Relaxed surfaces of Ta6Ga2AsGe9 (C2)

Miller indices refer to the conventional cell with roughly a = 14.2 Å, b = 8.5 Å, c = 9.8 Å, beta = 109.7°. A slab's termination, or an adsorbate's site, needn't be the most stable one. Unless it was free, the lattice is the bulk crystal's, which may come from another functional.

A (001) slab (4 As, 8 Ga, 36 Ge and 24 Ta atoms), relaxed in LDA:
72
Lattice="8.28 0 0 3.9352 7.2851 0 0 0 31.7345" pbc="T T F"
Ge 11.356 5.837 7.406
Ge 4.455 3.369 7.491
As 3.424 0.158 7.596
Ga 1.837 3.008 7.631
Ta 5.91 1.004 7.778
Ge 7.02 3.433 7.931
Ta 8.856 5.354 7.927
Ge 8.475 0.91 8.028
Ta 5.563 5.741 8.261
Ge 4.483 1.884 9.754
Ta 3.094 4.24 9.827
Ge 9.907 6.62 9.863
Ta 1.955 1.191 9.985
Ge 8.804 3.596 10.011
Ga 7.418 6.045 10.145
Ta 7.066 1.657 10.403
Ge 5.705 4.116 10.396
Ge 4.166 6.55 10.454
Ge 9.899 5.023 12.028
Ta 4.565 0.201 12.117
Ge 3.049 2.576 12.058
Ga 8.87 1.942 12.361
Ge 5.942 6.818 12.387
Ta 7.398 4.384 12.45
Ge 7.122 0.056 12.741
Ge 5.595 2.509 12.739
Ta 4.155 4.897 12.759
Ge 3.088 0.995 14.328
Ta 9.938 3.404 14.369
Ge 8.467 5.827 14.38
Ta 0.562 0.361 14.734
As 7.399 2.779 14.701
Ga 5.968 5.202 14.691
Ta 5.649 0.846 15.045
Ge 4.227 3.279 15.033
Ge 11.002 5.714 15.062
Ge 1.668 1.753 16.701
Ge 8.521 4.235 16.672
Ta 7.068 6.631 16.69
Ga 7.428 1.135 17.043
Ta 5.977 3.59 17.001
As 4.536 6.009 17.033
Ge 4.219 1.67 17.406
Ta 2.78 4.073 17.366
Ge 9.627 6.519 17.354
Ge 1.696 0.183 18.995
Ta 8.559 2.585 18.975
Ge 7.063 4.959 18.993
Ge 6.02 1.926 19.347
Ta 11.404 6.773 19.284
Ga 4.573 4.317 19.374
Ta 8.151 7.277 19.618
Ge 2.846 2.455 19.676
Ge 9.653 4.877 19.707
Ge 8.509 0.85 21.338
Ge 7.099 3.361 21.28
Ta 5.681 5.769 21.331
Ga 5.998 0.26 21.589
Ta 4.585 2.759 21.749
Ge 3.149 5.162 21.723
Ta 9.641 3.206 21.907
Ge 8.244 5.628 21.872
Ge 2.774 0.864 21.98
Ta 7.147 1.748 23.473
Ge 5.669 4.174 23.706
Ta 9.857 5.952 23.808
Ge 4.141 6.653 23.804
Ta 6.805 6.476 23.956
As 4.796 0.977 24.139
Ga 3.042 3.727 24.104
Ge 1.48 1.595 24.244
Ge 8.245 3.981 24.329

A (10-1) slab (6 As, 12 Ga, 54 Ge and 36 Ta atoms), relaxed in LDA:
108
Lattice="8.4823 0 0 0 14.2961 0 0 0 27.2427" pbc="T T F"
Ge 0.706 4.868 7.428
Ge 4.963 11.95 7.408
Ge 3.63 4.767 7.548
Ge 7.858 11.858 7.56
Ga 5.803 2.202 7.787
As 2.603 2.372 7.821
Ta 6.365 4.847 7.791
Ga 1.48 9.335 7.757
Ge 6.788 9.474 7.786
Ta 2.12 11.947 7.777
Ta 8.457 2.405 7.985
Ta 4.127 9.535 7.999
Ge 4.823 6.98 8.076
Ge 0.56 14.101 8.071
Ge 7.75 6.924 8.202
Ge 3.512 13.996 8.183
Ta 6.305 13.939 8.416
Ta 2.092 6.821 8.458
Ge 4.887 3.905 9.726
Ge 0.62 11.046 9.709
Ta 2.083 3.991 9.809
Ta 6.333 11.159 9.837
Ge 7.791 3.963 9.877
Ge 3.569 11.146 9.87
Ta 4.176 1.391 10.018
Ga 1.339 1.373 10.096
Ta 8.463 8.532 10.105
Ga 5.64 8.558 10.065
Ge 7.038 1.459 10.189
As 2.827 8.614 10.202
Ge 3.584 6.055 10.536
Ta 2.081 13.149 10.53
Ge 7.808 13.26 10.515
Ge 0.662 6.048 10.645
Ta 6.332 6.017 10.561
Ge 4.905 13.226 10.634
Ge 0.702 3.064 12.04
Ge 4.928 10.244 12.049
Ge 3.526 3.067 12.071
Ta 6.329 3.15 12.118
Ta 2.083 10.277 12.102
Ge 7.769 10.259 12.073
Ga 5.598 0.602 12.443
Ge 2.787 0.572 12.455
Ta 8.439 0.575 12.517
Ga 1.404 7.718 12.492
Ta 4.241 7.736 12.485
As 7.054 7.716 12.481
Ta 2.083 5.167 12.885
Ge 4.88 5.207 12.923
Ge 7.773 5.167 12.871
Ta 6.317 12.338 12.889
Ge 0.661 12.361 12.895
Ge 3.511 12.36 12.859
Ge 4.88 2.247 14.319
Ge 0.661 9.389 14.348
Ta 2.083 2.287 14.358
Ge 7.773 2.287 14.372
Ge 3.511 9.391 14.383
Ta 6.317 9.413 14.354
Ta 8.439 6.879 14.726
Ge 2.787 6.882 14.788
Ga 5.598 6.853 14.8
Ga 1.404 14.032 14.751
Ta 4.241 14.014 14.757
As 7.054 14.034 14.761
Ta 6.329 4.305 15.125
Ta 2.083 11.474 15.14
Ge 0.702 4.39 15.203
Ge 3.526 4.388 15.171
Ge 4.928 11.506 15.193
Ge 7.769 11.491 15.17
Ge 0.662 1.406 16.597
Ge 4.905 8.525 16.608
Ge 3.584 1.4 16.707
Ta 6.332 1.437 16.682
Ge 7.808 8.491 16.727
Ta 2.081 8.602 16.712
As 2.827 13.137 17.041
Ge 7.038 5.996 17.053
Ga 1.339 6.082 17.146
Ta 8.463 13.219 17.138
Ta 4.176 6.063 17.224
Ga 5.64 13.192 17.178
Ta 2.083 3.463 17.433
Ge 7.791 3.492 17.366
Ge 3.569 10.605 17.373
Ta 6.333 10.592 17.406
Ge 4.887 3.55 17.516
Ge 0.62 10.704 17.534
Ta 2.092 0.634 18.784
Ta 6.305 7.812 18.826
Ge 7.75 0.531 19.041
Ge 3.512 7.754 19.059
Ge 4.823 0.475 19.166
Ge 0.56 7.649 19.172
Ta 4.127 12.215 19.243
Ta 8.457 5.05 19.257
As 2.603 5.083 19.422
Ta 6.365 2.607 19.452
Ga 5.803 5.252 19.456
Ta 2.12 9.803 19.465
Ge 6.788 12.277 19.457
Ga 1.48 12.416 19.485
Ge 3.63 2.687 19.695
Ge 7.858 9.892 19.683
Ge 0.706 2.587 19.815
Ge 4.963 9.801 19.835

A (110) slab (4 As, 8 Ga, 36 Ge and 24 Ta atoms), relaxed in LDA with the first 29 atoms held:
72
Lattice="8.28 0 0 -2.8266 9.366 0 0 0 29.2683" pbc="T T F"
Ge 6.288 0.693 12.228
Ta 2.355 4.611 12.249
Ge 4.86 5.345 12.193
Ta 0.916 9.297 12.243
Ta 0.531 0.169 12.802
Ta -0.912 4.881 12.838
Ge 2.272 2.075 13.433
Ta 4.825 2.777 13.412
Ge 0.874 6.744 13.413
Ta 3.43 7.455 13.43
Ge 7.367 2.309 14.015
As 5.963 6.991 13.994
Ge 4.859 0.208 14.634
Ge 0.888 4.14 14.602
Ge -0.494 8.859 14.616
Ge 3.438 4.87 14.652
Ga 5.917 4.402 15.231
Ga 4.526 9.138 15.206
Ta 0.892 1.614 15.835
Ge 3.412 2.379 15.81
Ta -0.552 6.299 15.824
Ge 1.977 7.029 15.779
Ta 5.911 1.849 16.42
Ta 4.51 6.574 16.386
Ge -0.608 3.748 16.994
Ta 1.943 4.463 16.994
Ge -2.005 8.442 17.019
Ta 0.554 9.142 17.014
As 3.086 8.681 17.579
Ge 6.468 0.836 7.445
Ge 0.731 1.43 7.512
Ga 3.349 1.127 8.096
Ga 1.807 5.973 8.164
Ge -1.873 8.164 8.51
Ge -0.504 3.647 8.585
Ta 5.296 2.906 8.776
Ta 3.859 7.811 8.765
Ge 3.891 5.098 9.148
Ta 2.001 3.194 9.252
Ta 0.555 7.948 9.399
Ge 5.19 0.4 9.798
Ta 7.74 1.034 9.927
Ta 6.277 5.774 9.9
As 1.981 0.639 10.397
Ge 0.539 5.29 10.363
Ge 3.816 2.576 11.015
Ge 2.414 7.109 11.008
Ge 6.376 3.221 11.065
Ge 4.945 7.864 11.072
Ga 0.542 2.774 11.639
Ga -0.862 7.396 11.645
Ge 4.454 3.988 17.639
Ge 7.727 1.142 18.176
Ge 2.002 1.866 18.241
Ge 6.247 5.809 18.182
Ge 0.513 6.572 18.202
Ga 4.466 1.42 18.904
Ga 3.036 6.083 18.92
Ta 6.351 3.226 19.306
Ta 4.841 7.975 19.328
Ge 0.564 4.094 19.452
Ge -0.998 8.667 19.772
Ta 1.593 8.216 19.899
Ta 3.066 3.566 20.015
Ta 0.416 1.61 20.482
Ta -0.886 6.073 20.474
Ge 4.904 5.372 20.643
Ge 6.305 0.561 20.693
Ge 3.023 1.115 21.106
As 1.643 5.879 21.168
Ge 5.11 2.856 21.712
Ge -0.736 3.675 21.796

A (100) slab (4 As, 8 Ga, 36 Ge and 24 Ta atoms), relaxed in LDA with the first 24 atoms held:
72
Lattice="8.4823 0 0 0 9.7832 0 0 0 26.1086" pbc="T T F"
Ge 0.65 1.277 11.946
Ge 3.529 1.32 11.896
Ta 6.326 1.319 11.89
Ge 4.897 3.728 11.932
Ta 2.078 3.754 11.916
Ge 7.766 3.765 11.894
Ge 0.673 6.186 11.948
Ge 3.512 6.237 11.935
Ta 6.32 6.2 11.92
Ta 2.085 8.655 11.893
Ge 7.756 8.683 11.936
Ge 4.909 8.626 11.962
Ga 1.358 0.112 14.147
Ga 5.641 2.557 14.148
Ge 7.046 0.132 14.154
Ta 4.197 0.152 14.157
As 2.828 2.578 14.154
Ta 8.48 2.598 14.157
Ga 1.399 5.048 14.164
Ta 4.239 5.007 14.155
As 7.069 5.027 14.157
Ge 2.805 7.473 14.158
Ga 5.6 7.493 14.165
Ta 8.438 7.453 14.155
As 6.369 3.785 6.935
Ga 4.486 2.119 7.041
Ga 1.92 0.703 7.09
Ge 2.247 3.532 7.232
Ga 0.152 5.203 7.218
Ga 6.219 7.022 7.245
As 2.711 7.185 7.203
Ge 6.925 9.766 7.298
Ta 8.441 2.492 7.581
Ta 4.281 5.057 7.588
Ta 0.225 7.725 7.575
Ta 4.308 9.394 7.604
Ge 7.696 1.293 9.64
Ge 4.883 1.369 9.567
Ge 7.743 6.287 9.6
Ta 2.052 1.428 9.706
Ge 3.519 3.776 9.675
Ta 6.317 3.828 9.666
Ge 0.652 3.862 9.676
Ta 2.092 6.266 9.66
Ge 4.957 6.331 9.661
Ge 0.678 8.824 9.732
Ge 3.493 8.669 9.789
Ta 6.323 8.744 9.775
Ta 6.274 3.895 16.342
Ge 4.8 1.443 16.415
Ge 7.708 1.384 16.369
Ta 2.007 1.451 16.398
Ge 0.581 3.894 16.407
Ge 3.539 3.868 16.446
Ta 2.048 6.313 16.437
Ge 4.857 6.366 16.354
Ge 3.498 8.729 16.431
Ge 0.568 8.8 16.381
Ta 6.257 8.787 16.373
Ge 7.801 6.311 16.497
Ta 6.297 1.32 18.472
Ta 2.054 3.642 18.47
Ta 6.217 6.165 18.488
Ta 1.991 8.518 18.48
Ge 4.931 3.602 18.743
Ge 7.662 8.381 18.719
Ge 0.416 1.405 18.796
Ge 7.588 3.927 18.767
Ge 3.624 6.227 18.779
Ge 4.925 8.894 18.789
Ge 2.876 1.183 19.028
Ge 1.166 6.081 19.091
